Relaxed surfaces of Te3SeBe4 (I-42m)

Miller indices refer to the conventional cell with roughly a = 5.5 Å, c = 11.0 Å. A slab's termination, or an adsorbate's site, needn't be the most stable one. Unless it was free, the lattice is the bulk crystal's, which may come from another functional.

A (110) slab (12 Be, 3 Se and 9 Te atoms), relaxed in r2SCAN+rVV10 with the first 8 atoms held:
24
Lattice="6.7532 0 0 -2.2422 6.3701 0 0 0 24.1306" pbc="T T F"
Te 0 0 11.033
Be 2.271 0.922 11.033
Se 2.255 3.185 11.033
Be 4.395 3.922 11.033
Be 1.178 3.948 12.871
Te 3.377 0 12.984
Te -1.121 3.185 12.984
Be 5.676 0.763 13.098
Te 2.16 3.252 6.97
Se 6.7 0.038 7.097
Be 1.853 0.954 7.554
Be 4.227 4.306 7.554
Be 5.682 0.759 8.942
Te -1.106 3.174 9.07
Be 1.208 3.927 9.143
Te 1.15 6.36 9.07
Te 2.276 3.171 14.895
Se -2.224 6.357 14.935
Be 2.175 0.728 15.012
Be 4.546 4.077 15.012
Be 5.402 0.957 16.337
Be 0.834 4.192 16.449
Te 3.327 0.061 17.077
Te 5.558 3.211 17.077

A (102) slab (24 Be, 6 Se and 18 Te atoms), relaxed in r2SCAN+rVV10:
48
Lattice="5.5194 0 0 0 15.5996 0 0 0 24.2052" pbc="T T F"
Te 2.76 1.94 7.04
Te 2.71 9.81 6.998
Te 2.759 5.781 7.058
Se 2.756 13.646 7.217
Be 3.822 7.825 7.621
Be 3.794 11.807 7.666
Be 3.751 15.489 7.716
Be 3.962 3.857 7.769
Be 1.416 2.034 9.088
Be 1.382 5.727 9.099
Be 1.532 13.667 9.077
Te 0.083 0.007 9.196
Se 0.087 3.874 9.208
Te 0.084 7.793 9.164
Be 1.549 9.741 9.163
Te 0.089 11.697 9.184
Te 2.826 1.941 11.121
Be 4.295 3.903 11.073
Te 2.824 5.839 11.086
Be 4.141 7.885 11.118
Se 2.829 9.735 11.075
Be 4.125 11.589 11.145
Te 2.83 13.649 11.144
Be 4.3 15.585 11.27
Be 1.541 9.744 12.935
Be 1.382 1.845 13.087
Te 0.064 3.89 13.119
Be 1.535 5.827 13.132
Te 0.067 7.788 13.084
Te 0.07 11.681 13.061
Be 1.365 13.74 13.06
Se 0.07 15.594 13.13
Te 2.844 1.937 15.041
Se 2.847 5.856 14.997
Te 2.843 9.722 15.01
Te 2.848 13.632 15.022
Be 4.309 15.588 15.043
Be 4.142 4.002 15.107
Be 4.176 7.696 15.117
Be 4.292 11.663 15.129
Be 1.202 5.872 16.436
Be 0.992 9.84 16.489
Be 1.035 13.522 16.539
Be 1.062 1.904 16.584
Se 5.516 11.683 16.988
Te 5.518 3.948 17.148
Te 0 7.79 17.166
Te 5.469 15.52 17.208

A (103) slab (32 Be, 8 Se and 24 Te atoms), relaxed in r2SCAN+rVV10 with the first 24 atoms held:
64
Lattice="10.3214 0 0 2.9515 10.6368 0 0 0 26.4938" pbc="T T F"
Te 5.152 1.434 11.243
Te 6.628 6.753 11.243
Be 8.218 4.963 11.629
Be 9.694 10.281 11.629
Se 8.837 0.412 12.007
Se 10.313 5.73 12.007
Be 1.391 3.993 12.386
Be 2.867 9.312 12.386
Te 3.676 4.708 12.772
Te 5.152 10.026 12.772
Be 5.095 2.799 13.247
Be 6.571 8.117 13.247
Te 7.361 3.685 13.537
Te 8.837 9.004 13.537
Be 8.847 1.758 13.826
Be 10.323 7.076 13.826
Te 11.046 2.663 14.301
Te 12.522 7.981 14.301
Be 2.315 0.873 14.687
Be 3.791 6.191 14.687
Se 4.41 1.64 15.066
Se 5.886 6.959 15.066
Be 7.285 5.222 15.444
Be 8.761 10.54 15.444
Te 5.791 1.043 7.211
Te 7.37 7.111 7.198
Be 7.767 9.561 7.786
Te 9.754 0.318 7.971
Te 11.182 5.679 7.958
Be 8.849 5.409 8.139
Be 10.446 10.399 8.164
Se 4.393 4.492 8.877
Be 3.751 9.322 8.946
Be 2.297 4.078 8.961
Se 5.874 9.855 9.042
Be 5.681 2.713 9.224
Be 7.171 8.056 9.388
Te 8.036 3.572 9.561
Te 9.602 8.813 9.753
Be 9.505 1.612 10.076
Be 11.019 6.825 10.108
Te 1.432 2.46 10.472
Te 2.94 7.726 10.483
Be 4.455 5.752 10.704
Be 2.964 0.575 10.811
Te 8.093 0.62 15.835
Te 9.581 5.913 15.823
Be 11.046 4.055 16.337
Be 12.424 9.328 16.322
Te 4.386 10.243 16.535
Te 3.006 4.939 16.71
Be 6.029 8.174 16.899
Be 4.475 2.88 17.006
Be 8.371 2.477 17.298
Be 9.947 7.657 17.35
Te 8.173 9.25 17.41
Te 6.597 3.978 17.496
Be 1.44 1.525 18.039
Se 10.264 3.016 18.141
Be 3.15 6.954 18.097
Se 11.797 8.31 18.185
Be 6.012 9.955 18.503
Te 3.502 1.647 19.079
Te 5.233 7.617 19.095
